Relaxed point defects in Nb6C8Hf4Sn4Mg (P2/m)

Each is one defect in a periodic cell, named by the atoms that it adds and removes. Nearby atoms may have rearranged, and its site needn't be the most stable one. Unless it was free, the lattice is the bulk crystal's, which may come from another functional.

One interstitial He atom (C32HeHf16Mg4Nb24Sn16), relaxed in r2SCAN with the lattice free:
93
Lattice="5.5714 6.4361 -0.0055 0 12.8722 0 11.0328 19.3082 19.8877" pbc="T T T"
C 1.886 3.226 1.242
C 1.886 6.444 1.242
C 4.672 8.053 1.239
C 1.886 9.663 1.242
C 4.672 11.272 1.239
C 1.886 12.88 1.242
C 4.672 14.49 1.239
C 4.672 17.708 1.239
Hf 3.742 6.444 2.613
Hf 3.742 9.662 2.613
Hf 6.53 11.272 2.613
Hf 3.742 12.881 2.613
Hf 6.53 14.49 2.612
Hf 3.742 16.099 2.613
Hf 6.531 17.708 2.613
Hf 6.53 20.925 2.612
C 2.811 4.835 3.987
C 2.815 8.054 3.986
C 5.605 9.662 3.988
C 2.814 11.272 3.987
C 5.605 12.881 3.988
C 2.815 14.489 3.986
C 5.606 16.101 3.988
C 5.606 19.314 3.988
Nb 4.67 8.051 5.163
Nb 4.67 11.272 5.164
Nb 7.465 12.883 5.173
Nb 4.67 14.492 5.163
Nb 7.466 16.099 5.173
Nb 4.666 17.708 5.164
Nb 7.466 19.316 5.173
Nb 7.465 22.532 5.173
Sn 6.524 11.272 7.53
Sn 6.525 14.504 7.536
Sn 9.335 16.08 7.538
Sn 6.492 17.708 7.521
Sn 9.335 19.335 7.538
Sn 6.525 20.911 7.536
Sn 9.302 22.533 7.55
Sn 9.302 25.754 7.55
Mg 5.596 12.886 9.914
He 8.33 17.708 9.915
Mg 5.596 22.529 9.914
Mg 11.063 22.529 9.917
Mg 11.063 25.758 9.917
Sn 7.358 12.882 12.281
Sn 7.325 16.08 12.293
Sn 10.168 17.708 12.31
Sn 7.325 19.335 12.293
Sn 10.135 20.911 12.294
Sn 7.358 22.533 12.281
Sn 10.136 24.144 12.3
Sn 10.135 27.376 12.294
Nb 9.193 16.099 14.658
Nb 9.193 19.316 14.658
Nb 11.99 20.923 14.667
Nb 9.195 22.532 14.657
Nb 11.99 24.144 14.666
Nb 9.195 25.755 14.657
Nb 11.99 27.364 14.667
Nb 11.994 30.58 14.667
C 11.054 19.314 15.843
C 11.055 22.534 15.843
C 13.845 24.144 15.844
C 11.055 25.754 15.843
C 13.845 27.361 15.845
C 11.054 28.973 15.843
C 13.849 30.58 15.844
C 13.845 33.798 15.845
Hf 10.129 17.708 17.218
Hf 10.129 20.925 17.218
Hf 12.918 22.535 17.218
Hf 10.13 24.144 17.218
Hf 12.918 25.753 17.218
Hf 10.129 27.362 17.218
Hf 12.918 28.971 17.218
Hf 12.918 32.189 17.218
C 11.987 20.926 18.591
C 11.988 24.144 18.591
C 14.774 25.753 18.588
C 11.987 27.362 18.591
C 14.774 28.971 18.588
C 11.988 30.58 18.591
C 14.774 32.189 18.588
C 14.774 35.407 18.588
Nb 11.061 22.534 19.862
Nb 13.846 24.144 19.86
Nb 11.061 25.753 19.862
Nb 13.846 27.362 19.859
Nb 11.061 28.971 19.862
Nb 13.846 30.58 19.859
Nb 11.061 32.189 19.862
Nb 13.846 33.798 19.859
